Relaxed structures from a DFT study of an ordered monolayer of the phosphonic acid C12H27O3P (R-PO(OH)2 → RPO3H* + ½ H2, R = dodecyl) on bare Cu(100)

They can include metastable forms, forms that only their symmetry keeps from distorting, and reference structures, such as a clean host or a free molecule. Many lattices were held, and may come from another functional. Learned potentials proposed many of the starting structures, and made any amorphous part.

A slab (24 C, 24 Cu, 52 H, 6 O and 2 P atoms), relaxed in rev-vdW-DF2 with the first 12 atoms held:
108
Lattice="5.035 0 0 0 7.5525 0 0 0 42" pbc="T T F"
Cu 1.259 1.259 1
Cu 3.776 1.259 1
Cu 1.259 3.776 1
Cu 3.776 3.776 1
Cu 1.259 6.294 1
Cu 3.776 6.294 1
Cu 0 0 2.78
Cu 2.518 0 2.78
Cu 0 2.518 2.78
Cu 2.518 2.518 2.78
Cu 0 5.035 2.78
Cu 2.518 5.035 2.78
Cu 1.251 1.259 4.639
Cu 3.746 1.259 4.637
Cu 1.259 3.759 4.631
Cu 3.795 3.76 4.619
Cu 1.259 6.312 4.631
Cu 3.795 6.313 4.619
Cu 2.578 5.038 6.341
Cu 5.01 2.533 6.444
Cu 0.089 5.035 6.437
Cu 5.008 7.538 6.445
Cu 2.464 2.583 6.466
Cu 2.463 7.492 6.467
O 4.859 1.26 8.068
O 4.68 5.042 8.327
O 2.709 2.544 8.493
O 2.706 7.534 8.493
P 3.511 1.262 8.859
H 1.711 3.284 9.324
H 1.712 6.796 9.325
P 0.257 5.04 9.711
O 1.101 3.754 10.024
O 1.103 6.324 10.025
C 3.918 1.262 10.623
H 3.379 4.162 10.747
H 3.377 5.915 10.747
H 4.566 0.382 10.776
H 4.565 2.143 10.776
C 4.013 5.039 10.957
H 2.093 0.38 11.41
H 2.092 2.143 11.41
C 2.73 1.262 11.594
C 4.458 5.04 12.421
H 0.055 4.156 12.63
H 0.051 5.927 12.63
C 3.16 1.261 13.065
H 2.604 4.157 13.086
H 2.605 5.918 13.094
H 3.798 0.38 13.272
H 3.792 2.146 13.275
C 3.231 5.036 13.332
H 1.319 0.372 13.766
H 1.314 2.136 13.772
C 1.949 1.255 13.999
C 3.543 5.029 14.826
H 4.163 4.144 15.075
H 4.161 5.912 15.085
H 1.657 4.143 15.391
H 1.659 5.906 15.411
C 2.278 1.249 15.493
H 2.902 0.367 15.735
H 2.896 2.133 15.743
C 2.271 5.021 15.671
H 0.399 0.362 16.093
H 0.399 2.126 16.11
C 1.019 1.241 16.361
C 2.515 5.003 17.177
H 3.127 4.118 17.445
H 3.122 5.885 17.467
H 0.613 4.11 17.679
H 0.61 5.874 17.705
C 1.284 1.224 17.867
C 1.216 4.989 17.979
H 1.898 0.34 18.125
H 1.892 2.106 18.147
H 4.423 0.33 18.405
H 4.418 2.095 18.43
C 5.032 1.21 18.693
C 1.419 4.968 19.493
H 2.023 4.082 19.773
H 2.021 5.847 19.797
H 4.541 4.076 19.954
H 4.538 5.839 19.978
C 0.23 1.188 20.204
C 0.103 4.954 20.267
H 0.84 0.303 20.47
H 0.836 2.068 20.495
H 3.363 0.294 20.724
H 3.358 2.058 20.747
C 3.97 1.174 21.015
C 0.271 4.934 21.785
H 0.869 4.049 22.08
H 0.863 5.815 22.104
H 3.389 4.038 22.208
H 3.379 5.8 22.224
C 4.195 1.154 22.528
C 3.972 4.919 22.531
H 4.803 0.27 22.792
H 4.801 2.032 22.816
H 2.287 0.252 23.085
H 2.28 2.029 23.102
C 2.894 1.141 23.328
C 4.126 4.906 24.05
H 3.083 1.131 24.413
H 4.683 4.015 24.386
H 4.679 5.794 24.401
H 3.148 4.899 24.557

A slab (24 C, 24 Cu, 52 H, 6 O and 2 P atoms), relaxed in rev-vdW-DF2 with the first 12 atoms held:
108
Lattice="-5.035 5.035 0 -2.5175 -5.035 0 0 0 42" pbc="T T F"
Cu -3.776 -1.259 1
Cu -1.259 -1.259 1
Cu -6.294 1.259 1
Cu -3.776 1.259 1
Cu -1.259 1.259 1
Cu -3.776 3.776 1
Cu -2.518 -2.517 2.78
Cu -5.035 0 2.78
Cu -2.518 0 2.78
Cu 0 0 2.78
Cu -5.035 2.518 2.78
Cu -2.518 2.518 2.78
Cu -6.271 -1.265 4.625
Cu -3.785 -1.28 4.638
Cu -1.279 -1.26 4.613
Cu -6.277 1.266 4.64
Cu -3.779 1.271 4.639
Cu -1.269 1.263 4.639
Cu -0.043 0.042 6.347
Cu -2.551 -0.026 6.426
Cu -5.002 2.54 6.442
Cu -2.441 -2.544 6.472
Cu -5.08 0.032 6.455
Cu -2.503 2.461 6.485
O -4.891 4.033 8.032
O -3.884 -0.235 8.092
O -4.88 -2.574 8.566
O -2.387 -2.241 8.563
P -3.746 -1.554 8.904
H -1.821 1.127 9.095
H -1.779 -3.416 9.226
P -5.089 4.666 9.408
O -1.451 0.299 9.616
O -6.511 0.728 9.689
H -5.725 2.682 10.446
H -3.984 2.869 10.41
C -3.859 -1.136 10.672
C -4.921 3.401 10.652
H -4.806 -0.58 10.782
H -3.051 -0.415 10.864
H -2.852 -2.89 11.471
H -2.088 2.017 11.47
C -3.776 -2.311 11.652
C -4.987 3.826 12.119
H -0.877 -0.631 12.304
H -6.662 -0.538 12.37
H -5.807 1.924 12.723
H -4.048 2 12.797
C -4.964 2.583 13.012
C -3.804 -1.875 13.122
H -4.721 -1.288 13.324
H -2.956 -1.191 13.325
H -2.047 1.264 13.828
H -2.806 -3.639 13.876
C -3.738 -3.074 14.072
C -5.042 2.873 14.507
H -0.935 -1.601 14.73
H -4.207 3.539 14.803
H -5.831 0.931 15.039
H -4.07 1.039 15.12
C -5 1.597 15.348
C -3.809 -2.726 15.56
H -4.739 -2.164 15.768
H -2.977 -2.043 15.824
H -2.814 -4.522 16.242
H -2.054 0.377 16.161
C -1.233 1.065 16.45
C -5.087 1.846 16.852
H -6.022 2.392 17.082
H -4.262 2.517 17.162
H -5.854 -0.113 17.361
H -4.095 0.017 17.449
C -5.032 0.561 17.678
C -3.844 -3.685 17.949
H -3.024 -3.002 18.247
H -2.265 1.895 18.165
H -2.086 -0.6 18.499
H -0.328 -0.464 18.582
C -1.266 0.081 18.802
C -5.127 0.8 19.184
H -6.064 1.343 19.412
H -4.305 1.473 19.5
H -5.895 -1.158 19.694
H -4.136 -1.032 19.772
C -5.07 -0.487 20.007
C -1.359 0.345 20.304
H -2.296 0.892 20.524
H -3.054 -4.012 20.608
H -2.132 -1.602 20.854
H -5.407 3.556 20.93
C -1.305 -0.927 21.153
C -5.154 -0.251 21.515
H -6.087 0.296 21.751
H -4.327 0.417 21.826
H -3.417 2.836 22.03
H -4.175 -2.093 22.074
C -5.097 -1.541 22.333
C -1.389 -0.662 22.657
H -2.313 -0.095 22.876
H -0.553 -0.002 22.956
H -2.208 -2.6 23.239
H -5.468 2.521 23.311
C -1.359 -1.943 23.492
C -5.148 -1.304 23.842
H -6.07 -0.774 24.131
H -4.295 -0.689 24.175
H -5.116 -2.252 24.403
H -1.414 -1.727 24.571

A slab (24 C, 24 Cu, 52 H, 6 O and 2 P atoms), relaxed in rev-vdW-DF2 with the first 12 atoms held:
108
Lattice="5.035 0 0 0 7.5525 0 0 0 42" pbc="T T F"
Cu 1.259 1.259 1
Cu 3.776 1.259 1
Cu 1.259 3.776 1
Cu 3.776 3.776 1
Cu 1.259 6.294 1
Cu 3.776 6.294 1
Cu 0 0 2.78
Cu 2.518 0 2.78
Cu 0 2.518 2.78
Cu 2.518 2.518 2.78
Cu 0 5.035 2.78
Cu 2.518 5.035 2.78
Cu 1.236 1.246 4.628
Cu 3.733 1.253 4.632
Cu 1.311 3.783 4.648
Cu 3.788 3.782 4.599
Cu 1.263 6.285 4.629
Cu 3.78 6.307 4.636
Cu 5.026 2.57 6.338
Cu 0.145 5.085 6.418
Cu 2.397 7.446 6.443
Cu 4.947 0.085 6.473
Cu 2.487 2.468 6.478
Cu 2.602 4.969 6.5
O 4.013 4.857 8
O 2.39 7.324 8.419
O 2.736 2.315 8.457
O 4.744 0.691 8.55
P 3.197 0.942 8.978
H 1.047 3.292 9.13
H 0.063 7.344 9.052
P 4.51 4.887 9.472
O 0.319 3.553 9.748
O 0.271 6.139 9.789
H 2.401 5.481 10.293
H 2.665 3.737 10.386
C 3.131 4.708 10.596
C 3.252 0.956 10.78
H 3.889 1.82 11.045
H 3.814 0.052 11.074
H 1.302 0.13 11.217
H 1.331 1.898 11.181
C 1.903 1.01 11.501
C 3.453 4.819 12.092
H 4.028 5.74 12.3
H 4.1 3.978 12.406
H 1.567 3.918 12.647
H 1.537 5.678 12.6
C 2.158 4.816 12.911
C 2.09 1.043 13.019
H 2.68 0.162 13.338
H 2.695 1.927 13.301
H 0.165 0.184 13.501
H 0.177 1.95 13.471
C 0.77 1.068 13.785
C 2.368 4.855 14.424
H 2.972 3.981 14.739
H 2.967 5.746 14.697
H 0.449 3.985 14.913
H 0.453 5.749 14.887
C 1.05 4.87 15.2
C 0.954 1.094 15.302
H 1.552 0.215 15.613
H 1.556 1.979 15.584
H 4.07 0.222 15.791
H 4.073 1.988 15.766
C 4.673 1.108 16.075
C 1.224 4.89 16.718
H 1.819 4.008 17.032
H 1.826 5.774 17.01
H 4.334 4.022 17.184
H 4.342 5.786 17.167
C 4.934 4.904 17.479
C 4.862 1.128 17.591
H 0.428 0.25 17.898
H 0.427 2.014 17.875
H 2.944 0.253 18.08
H 2.947 2.018 18.064
C 3.547 1.137 18.368
C 0.066 4.918 18.998
H 0.66 4.036 19.31
H 0.665 5.801 19.296
H 3.181 5.809 19.442
H 3.175 4.045 19.451
C 3.772 4.927 19.753
C 3.739 1.151 19.884
H 4.34 0.27 20.184
H 4.342 2.035 20.168
H 1.823 0.274 20.38
H 1.825 2.038 20.366
C 2.427 1.158 20.666
C 3.927 4.933 21.274
H 4.519 4.051 21.589
H 4.521 5.816 21.582
H 2 4.057 21.703
H 2.004 5.818 21.703
C 2.591 4.936 22.017
C 2.625 1.17 22.183
H 3.228 0.291 22.476
H 3.227 2.054 22.462
H 0.707 0.283 22.726
H 0.703 2.06 22.708
C 1.312 1.175 22.961
C 2.748 4.937 23.536
H 3.309 4.051 23.878
H 3.301 5.829 23.879
H 1.482 1.187 24.049
H 1.772 4.932 24.046

A slab (24 C, 28 Cu, 52 H, 6 O and 2 P atoms), relaxed in rev-vdW-DF2 with the first 14 atoms held:
112
Lattice="-7.5525 2.5175 0 -2.5175 -5.035 0 0 0 42" pbc="T T F"
Cu -3.776 -3.776 1
Cu -8.811 -1.259 1
Cu -6.294 -1.259 1
Cu -3.776 -1.259 1
Cu -1.259 -1.259 1
Cu -6.294 1.259 1
Cu -3.776 1.259 1
Cu -7.553 -2.517 2.78
Cu -5.035 -2.518 2.78
Cu -2.518 -2.518 2.78
Cu -7.553 0 2.78
Cu -5.035 0 2.78
Cu -2.518 0 2.78
Cu 0 0 2.78
Cu -3.782 -3.782 4.617
Cu -8.808 -1.252 4.625
Cu -6.284 -1.243 4.626
Cu -3.794 1.247 4.646
Cu -1.265 -1.278 4.659
Cu -3.759 -1.246 4.657
Cu -6.292 1.253 4.658
Cu -5.038 -2.511 6.348
Cu -7.534 -2.525 6.446
Cu -7.55 2.499 6.385
Cu -2.554 -2.532 6.485
Cu -7.556 0.031 6.471
Cu -5.046 0 6.51
Cu -2.483 0.013 6.478
O -7.556 -1.298 8.118
O -2.515 -3.344 8.391
O -2.465 -0.112 8.438
O -5.002 0.383 8.522
P -8.776 -1.337 9.071
H -5.886 1.485 9.145
H -3.495 -2.342 9.233
P -3.749 -0.152 9.262
O -8.98 -2.816 9.591
O -4.031 -1.647 9.746
H -8.307 0.708 10.119
H -5.926 -3.156 10.357
C -8.486 -0.307 10.517
C -3.542 0.85 10.74
H -6.418 -0.883 10.843
H -1.448 0.344 10.979
H -1.888 -2.785 11.075
H -4.484 0.836 11.315
C -7.34 -0.744 11.437
C -2.345 0.464 11.615
H -7.576 -1.727 11.884
H -2.527 -0.519 12.088
H -6.813 1.249 12.07
H -4.373 -2.554 12.182
C -7.095 0.288 12.542
C -4.591 -3.514 12.686
H -2.531 -4.092 13.037
H -5.094 -0.408 13.022
H -8.044 0.482 13.079
H -5.511 -3.345 13.281
C -3.443 -3.873 13.628
C -6.023 -0.122 13.554
H -7.917 -3.139 14.016
H -2.875 -1.84 14.098
H -6.348 -1.035 14.09
H -1.165 0.224 14.165
C -3.141 -2.769 14.641
C -5.709 0.983 14.564
H -3.697 0.332 15.036
H -8.651 -0.845 15.058
H -6.635 1.26 15.105
H -4.062 -2.53 15.207
C -2.022 -3.121 15.62
C -4.623 0.611 15.575
H -6.541 -2.39 16.008
H -1.453 -1.084 16.079
H -4.932 -0.296 16.131
H -2.291 -4.046 16.166
C -6.832 -3.302 16.567
C -1.73 -2.008 16.625
H -4.801 -3.906 17.024
H -7.756 -3.033 17.116
H -7.249 -0.088 17.077
H -2.659 -1.76 17.177
C -5.73 -3.648 17.57
C -8.179 0.164 17.624
H -5.152 -1.61 18.004
H -3.497 0.471 18.125
H -7.602 2.2 18.067
H -8.46 -0.755 18.175
C -5.443 -2.522 18.563
C -7.896 1.287 18.621
H -3.417 -3.118 19.05
H -6.376 -2.258 19.097
H -5.875 0.685 19.114
H -1.279 -0.969 19.151
C -4.351 -2.853 19.582
C -6.811 0.948 19.643
H -3.792 -0.806 19.98
H -8.774 -2.043 20.061
H -4.64 -3.759 20.152
H -7.104 0.038 20.205
C -4.074 -1.708 20.557
C -6.537 2.085 20.628
H -7.009 -3.515 21.143
H -2.028 -2.269 21.077
H -5.01 -1.446 21.084
H -7.474 2.34 21.157
C -2.981 -2.024 21.577
C -5.444 1.759 21.646
H -3.259 -2.889 22.201
H -2.798 -1.17 22.249
H -7.779 -2.43 22.328
H -5.721 0.887 22.26

A slab (24 C, 28 Cu, 52 H, 6 O and 2 P atoms), relaxed in rev-vdW-DF2 with the first 14 atoms held:
112
Lattice="-7.5525 2.5175 0 -2.5175 -5.035 0 0 0 42" pbc="T T F"
Cu -3.776 -3.776 1
Cu -8.811 -1.259 1
Cu -6.294 -1.259 1
Cu -3.776 -1.259 1
Cu -1.259 -1.259 1
Cu -6.294 1.259 1
Cu -3.776 1.259 1
Cu -7.553 -2.517 2.78
Cu -5.035 -2.518 2.78
Cu -2.518 -2.518 2.78
Cu -7.553 0 2.78
Cu -5.035 0 2.78
Cu -2.518 0 2.78
Cu 0 0 2.78
Cu -8.834 -1.251 4.642
Cu -6.283 -1.261 4.621
Cu -3.774 -1.273 4.646
Cu -1.261 -1.256 4.641
Cu -3.777 1.247 4.647
Cu -6.287 1.29 4.64
Cu -3.773 -3.79 4.657
Cu -5.028 -2.573 6.4
Cu -7.548 0.018 6.356
Cu -5.078 0.041 6.436
Cu -7.536 -2.47 6.453
Cu -2.488 -2.549 6.526
Cu -2.523 -0.032 6.46
Cu -0.017 -0.031 6.493
O -2.728 -1.36 8.259
O -2.463 -4.352 8.368
O -7.459 -1.999 8.476
O -4.863 0.041 8.464
O -4.981 -2.481 8.732
H -6.009 -2.293 8.764
P -4.07 -1.177 8.969
P -8.802 -2.123 9.249
H -5.827 0.8 9.347
O -6.381 1.466 9.902
H -8.474 -0.016 10.253
C -8.741 -1.008 10.659
H -2.85 0.918 10.75
C -3.863 -1.008 10.754
H -1.764 -0.471 10.83
H -2.204 -3.457 11.084
H -4.833 -0.644 11.141
H -3.717 -2.022 11.161
H -6.797 -1.788 11.248
C -2.727 -0.081 11.206
C -7.738 -1.461 11.73
H -8.136 -2.356 12.244
H -6.965 0.491 12.222
C -7.426 -0.366 12.749
C -2.699 0.027 12.735
H -3.074 -4.815 12.941
H -3.936 -3.266 12.88
H -3.616 0.543 13.083
H -2.741 -0.992 13.169
H -8.371 0.011 13.187
C -3.986 -4.293 13.291
H -5.589 -1.29 13.436
C -6.505 -0.842 13.872
H -5.613 1.086 14.271
H -7.001 -1.658 14.435
C -3.968 -4.216 14.819
C -6.111 0.273 14.838
H -2.589 -2.554 14.962
H -9.369 -1.628 15.03
H -4.853 -3.649 15.168
H -1.556 -0.203 15.236
H -7.025 0.723 15.273
C -2.699 -3.574 15.38
H -4.276 -0.644 15.529
C -5.19 -0.192 15.964
H -6.821 -3.293 16.353
H -5.688 -1.001 16.534
C -2.677 -3.495 16.906
C -4.796 0.93 16.923
H -1.264 -1.863 17.043
H -8.076 -0.952 17.116
H -2.807 -4.513 17.326
H -3.549 -2.907 17.255
H -5.711 1.376 17.36
C -8.947 -0.363 17.464
H -2.951 0.031 17.614
C -3.871 0.47 18.049
H -5.519 -2.625 18.453
H -4.362 -0.347 18.614
C -6.011 -3.444 19.016
C -8.926 -0.281 18.99
H -7.5 1.34 19.135
H -6.772 -0.272 19.209
H -2.241 -2.204 19.337
H -6.934 -3.006 19.444
H -9.066 -1.298 19.41
C -7.641 0.324 19.554
H -4.158 -4.313 19.721
C -5.092 -3.899 20.149
H -4.269 -1.95 20.585
H -3.054 0.301 20.698
C -4.746 -2.784 21.136
C -7.624 0.405 21.082
H -5.457 0.409 21.337
H -6.181 2.033 21.252
H -0.939 -1.518 21.423
H -7.766 -0.609 21.5
H -5.681 -2.372 21.561
C -6.334 1.009 21.634
H -2.878 -3.643 21.863
C -3.826 -3.248 22.264
H -6.347 1.063 22.734
H -4.298 -4.052 22.853
H -3.58 -2.426 22.955

A slab (24 C, 28 Cu, 52 H, 6 O and 2 P atoms), relaxed in rev-vdW-DF2 with the first 14 atoms held:
112
Lattice="-7.5525 2.5175 0 -2.5175 -5.035 0 0 0 42" pbc="T T F"
Cu -3.776 -3.776 1
Cu -8.811 -1.259 1
Cu -6.294 -1.259 1
Cu -3.776 -1.259 1
Cu -1.259 -1.259 1
Cu -6.294 1.259 1
Cu -3.776 1.259 1
Cu -7.553 -2.517 2.78
Cu -5.035 -2.518 2.78
Cu -2.518 -2.518 2.78
Cu -7.553 0 2.78
Cu -5.035 0 2.78
Cu -2.518 0 2.78
Cu 0 0 2.78
Cu -6.279 -1.261 4.618
Cu -1.267 -1.26 4.646
Cu -8.833 -1.249 4.639
Cu -3.774 1.245 4.647
Cu -6.286 1.288 4.633
Cu -3.774 -3.787 4.657
Cu -3.768 -1.275 4.653
Cu -5.023 -2.565 6.401
Cu -7.525 -2.475 6.443
Cu -7.545 0.015 6.356
Cu -5.081 0.043 6.432
Cu -2.526 -0.029 6.469
Cu -7.567 2.474 6.466
Cu -2.486 -2.553 6.561
O -2.453 -4.203 8.288
O -2.74 -1.252 8.28
O -7.46 -1.932 8.454
O -4.906 0.107 8.472
O -4.971 -2.411 8.768
H -5.994 -2.23 8.774
P -4.084 -1.086 8.988
P -8.82 -2.023 9.196
H -5.895 0.884 9.304
O -6.469 1.563 9.825
H -8.505 0.075 10.222
C -8.765 -0.924 10.617
H -5.349 -4.025 10.759
C -3.874 -0.901 10.773
H -1.768 -0.396 10.847
H -2.228 -3.387 11.043
H -3.742 -1.914 11.19
H -6.814 -1.698 11.189
H -4.84 -0.522 11.157
C -2.724 0.012 11.221
C -7.757 -1.386 11.678
H -8.146 -2.289 12.182
H -6.994 0.565 12.193
C -7.449 -0.301 12.71
C -2.695 0.127 12.75
H -3.902 -3.186 12.891
H -3.066 -4.749 12.959
H -3.603 0.66 13.095
H -2.754 -0.889 13.189
H -8.396 0.066 13.153
C -3.97 -4.211 13.305
H -5.609 -1.227 13.387
C -6.526 -0.785 13.827
H -5.641 1.143 14.239
H -7.019 -1.607 14.384
C -3.956 -4.128 14.832
C -6.135 0.324 14.801
H -2.556 -2.484 14.976
H -9.357 -1.568 15.051
H -4.835 -3.549 15.177
H -7.051 0.766 15.24
H -1.559 -0.112 15.253
C -2.68 -3.502 15.396
H -4.296 -0.592 15.486
C -5.211 -0.144 15.924
H -6.85 -3.242 16.315
H -5.707 -0.957 16.491
C -2.664 -3.419 16.922
C -4.821 0.977 16.885
H -1.229 -1.805 17.061
H -8.063 -0.903 17.145
H -2.807 -4.434 17.345
H -3.529 -2.819 17.267
H -5.738 1.418 17.322
C -8.928 -0.301 17.486
H -2.969 0.092 17.576
C -3.893 0.523 18.01
H -5.561 -2.564 18.411
H -4.378 -0.298 18.574
C -6.044 -3.386 18.976
C -8.914 -0.211 19.011
H -7.477 1.4 19.149
H -6.761 -0.217 19.242
H -2.226 -2.125 19.35
H -6.972 -2.957 19.402
H -9.064 -1.224 19.436
C -7.627 0.388 19.577
H -4.183 -4.236 19.682
C -5.12 -3.827 20.11
H -4.32 -1.866 20.527
H -3.074 0.372 20.665
C -4.783 -2.701 21.087
C -7.617 0.484 21.104
H -8.687 -2.927 21.264
H -0.93 -1.431 21.435
H -5.45 0.484 21.367
H -5.721 -2.299 21.514
H -7.765 -0.526 21.532
C -6.326 1.089 21.656
H -2.899 -3.531 21.808
C -3.85 -3.145 22.212
H -4.308 -3.951 22.81
H -6.344 1.154 22.755
H -3.611 -2.315 22.896

A slab (24 C, 28 Cu, 52 H, 6 O and 2 P atoms), relaxed in rev-vdW-DF2 with the first 14 atoms held:
112
Lattice="-7.5525 2.5175 0 -2.5175 -5.035 0 0 0 42" pbc="T T F"
Cu -3.776 -3.776 1
Cu -8.811 -1.259 1
Cu -6.294 -1.259 1
Cu -3.776 -1.259 1
Cu -1.259 -1.259 1
Cu -6.294 1.259 1
Cu -3.776 1.259 1
Cu -7.553 -2.517 2.78
Cu -5.035 -2.518 2.78
Cu -2.518 -2.518 2.78
Cu -7.553 0 2.78
Cu -5.035 0 2.78
Cu -2.518 0 2.78
Cu 0 0 2.78
Cu -3.796 -3.804 4.612
Cu -8.783 -1.273 4.636
Cu -1.25 -1.251 4.603
Cu -3.803 -1.234 4.625
Cu -6.296 -1.249 4.676
Cu -6.263 1.26 4.666
Cu -3.806 1.256 4.698
Cu -2.519 -2.538 6.311
Cu -2.506 -4.961 6.421
Cu -4.974 -2.571 6.405
Cu -2.546 -0.076 6.461
Cu -5.061 0.005 6.55
Cu -7.598 0.058 6.453
Cu -7.539 -2.449 6.554
O -7.564 1.47 8.119
O -5.33 -0.293 8.519
O -2.446 -0.3 8.533
O -4.995 -2.766 8.56
O -7.408 -1.848 8.602
H -5.176 -3.763 8.722
P -5.959 -1.563 9.052
P -1.19 -0.977 9.105
H -8.469 -0.67 9.162
O -1.511 -2.469 9.574
H -3.022 -4.062 10.207
C -0.758 -0.037 10.578
H -6.291 1.724 10.824
H -3.713 -1.799 10.95
C -5.874 -1.622 10.856
H -4.321 -0.148 11.109
H -6.12 -2.661 11.15
H -6.683 -0.981 11.249
H -1.688 0.06 11.167
C -4.512 -1.194 11.415
C -7.178 1.934 11.451
H -7.493 0.974 11.903
H -8.936 -1.186 12.096
C -9.342 -2.106 12.56
C -4.437 -1.316 12.938
H -2.718 -4.315 13.079
H -7.437 -3.005 13.095
H -2.277 -1.396 13.091
H -4.584 -2.376 13.232
H -2.959 0.239 13.181
H -5.273 -0.751 13.395
C -3.115 -0.808 13.514
C -8.355 -2.641 13.597
H -7.531 -0.715 14.125
H -6.278 1.512 14.105
C -7.982 -1.588 14.64
C -3.049 -0.849 15.04
H -8.906 -1.21 15.121
H -4.11 -4.295 15.21
H -6.105 -2.487 15.247
H -0.89 -0.887 15.216
H -3.184 -1.892 15.389
H -3.898 -0.273 15.457
C -1.74 -0.289 15.599
C -7.023 -2.086 15.721
H -6.182 -0.148 16.18
H -7.485 -2.937 16.26
C -6.646 -0.996 16.723
C -1.694 -0.255 17.127
H -7.568 -0.591 17.185
H -2.753 -3.698 17.274
H -7.09 2.227 17.334
H -4.775 -1.878 17.371
H -1.842 -1.28 17.522
H -2.547 0.344 17.502
C -2.91 -4.716 17.687
C -5.698 -1.467 17.826
H -4.85 0.475 18.256
H -6.166 -2.305 18.378
C -5.329 -0.357 18.81
C -2.892 -4.646 19.213
H -6.256 0.065 19.246
H -8.986 -0.537 19.366
H -8.292 -2.163 19.458
H -3.475 -1.237 19.508
H -3.75 -4.038 19.56
H -0.534 -0.627 19.626
C -9.153 -1.549 19.789
C -4.403 -0.81 19.938
H -3.546 1.129 20.344
H -4.885 -1.635 20.499
C -4.04 0.315 20.908
C -9.158 -1.459 21.315
H -4.969 0.751 21.32
H -7.671 0.128 21.49
H -2.462 -3.356 21.638
H -6.998 -1.514 21.61
H -9.336 -2.465 21.738
H -2.192 -0.563 21.667
C -7.861 -0.885 21.884
C -3.135 -0.141 22.052
H -3.627 -0.921 22.656
H -2.879 0.691 22.725
H -7.893 -0.816 22.982

A slab (12 C, 16 Cu, 26 H, 3 O and 1 P atoms), relaxed in rev-vdW-DF2 with the first 8 atoms held:
58
Lattice="5.035 0 0 0 5.035 0 0 0 42" pbc="T T F"
Cu 1.259 1.259 1
Cu 3.776 1.259 1
Cu 1.259 3.776 1
Cu 3.776 3.776 1
Cu 0 0 2.78
Cu 2.518 0 2.78
Cu 0 2.518 2.78
Cu 2.518 2.518 2.78
Cu 1.254 1.271 4.633
Cu 3.781 1.272 4.62
Cu 1.265 3.767 4.649
Cu 3.765 3.763 4.662
Cu 4.99 0.062 6.362
Cu 2.579 2.471 6.455
Cu 0.036 2.613 6.541
Cu 2.48 4.945 6.462
O 2.41 1.101 8.109
O 0.449 2.67 8.682
H 0.493 4.277 9.028
P 1.25 1.423 9.076
O 0.22 0.213 9.156
H 3.15 4.838 10.418
H 2.812 2.351 10.575
C 2.002 1.611 10.706
C 2.567 0.281 11.225
H 1.263 2.041 11.406
H 1.732 4.636 11.476
H 4.577 3.671 12.115
H 4.302 1.144 12.175
C 3.474 0.461 12.442
C 4.052 4.177 12.95
H 3.225 3.5 13.243
H 2.918 0.961 13.26
H 1.044 2.489 13.836
H 0.814 5.005 13.826
C 5.01 4.347 14.127
C 0.531 3.028 14.658
H 4.492 4.881 14.948
H 4.729 2.374 14.969
H 2.341 3.852 15.511
H 2.553 1.336 15.557
C 1.499 3.206 15.826
C 2.047 1.89 16.372
H 0.991 3.756 16.641
H 1.206 1.247 16.694
H 3.861 2.719 17.21
H 4.065 0.201 17.278
C 3.02 2.077 17.535
C 3.567 0.765 18.091
H 2.516 2.635 18.348
H 2.727 0.128 18.427
H 0.349 1.599 18.912
H 0.574 4.103 19
C 4.549 0.957 19.247
C 0.061 4.675 19.79
H 4.048 1.514 20.059
H 4.284 4.039 20.178
H 0.78 4.838 20.607

A slab (12 C, 16 Cu, 26 H, 3 O and 1 P atoms), relaxed in rev-vdW-DF2 with the first 8 atoms held:
58
Lattice="2.5175 5.035 0 -5.035 0 0 0 0 42" pbc="T T F"
Cu -3.776 1.259 1
Cu -1.259 1.259 1
Cu -1.259 3.776 1
Cu 1.259 3.776 1
Cu -2.518 0 2.78
Cu 0 0 2.78
Cu -2.518 2.518 2.78
Cu 0 2.518 2.78
Cu -1.237 1.255 4.648
Cu -1.249 3.778 4.634
Cu -3.798 1.265 4.658
Cu 1.248 3.777 4.655
Cu -2.497 0.047 6.41
Cu -2.537 2.509 6.38
Cu -0.008 2.511 6.532
Cu -2.496 5.01 6.484
O -0.519 2.628 8.499
O -2.363 4.48 8.477
O -2.463 0.077 8.8
H 1.025 4.835 8.844
P -1.042 3.946 9.055
H -3.125 2.733 10.59
C -1.269 3.845 10.843
H -1.644 4.839 11.147
H -1.775 1.755 11.155
C -2.253 2.746 11.272
H -0.283 3.708 11.323
H 0.511 1.758 12.514
C -2.728 2.953 12.713
H 1.803 3.938 12.784
H -3.155 0.889 13.22
C -3.676 1.867 13.22
H -1.851 3.018 13.388
H -0.971 0.948 14.426
C 0.816 2.156 14.62
H 0.293 3.134 14.612
C -0.136 1.081 15.143
H -4.646 0.105 15.175
H -3.374 2.275 15.326
H -2.483 0.178 16.337
C -0.704 1.398 16.526
H -1.232 2.372 16.49
C -1.654 0.325 17.057
H 1.397 4.389 17.103
H 0.13 1.537 17.243
H -1.488 4.46 18.259
C -2.229 0.652 18.435
H -2.765 1.62 18.388
H -0.116 3.64 19.011
C -0.652 4.609 18.972
H -1.398 0.804 19.151
H -3 3.673 20.198
H -4.276 0.856 20.316
C -1.219 4.926 20.356
C -2.148 3.832 20.881
H -1.615 2.87 20.968
H -2.9 0.042 21.064
H -2.554 4.081 21.873
